Relaxed point defects in Ho2ScNi2 (C2/m)

Each is one defect in a periodic cell, named by the atoms that it adds and removes. Nearby atoms may have rearranged, and its site needn't be the most stable one. Unless it was free, the lattice is the bulk crystal's, which may come from another functional.

One interstitial H atom (HHo8Ni8Sc4), relaxed in r2SCAN with the lattice free:
21
Lattice="6.7648 -1.761 -0.3144 6.768 5.2945 -0.3099 3.8598 1.7711 8.4347" pbc="T T T"
Ho 8.501 1.755 -0.144
Ho 1.739 -0.011 0.168
Ni 6.758 0.006 1.074
Ni 6.761 3.51 1.07
Ni 9.2 0.009 1.991
Ni 9.219 3.506 1.967
Ho 11.266 1.755 2.233
Ho 4.483 -0.006 2.548
Sc 7.579 1.753 3.025
Sc 7.599 5.292 3.012
H 5.335 1.758 4.059
Sc 9.857 0.002 4.778
Sc 9.84 3.519 4.796
Ho 12.938 5.294 5.26
Ho 6.188 3.522 5.569
Ni 8.235 1.746 5.812
Ni 8.22 5.304 5.84
Ni 10.677 1.749 6.729
Ni 10.678 5.3 6.738
Ho 15.703 5.294 7.637
Ho 8.931 3.527 7.949
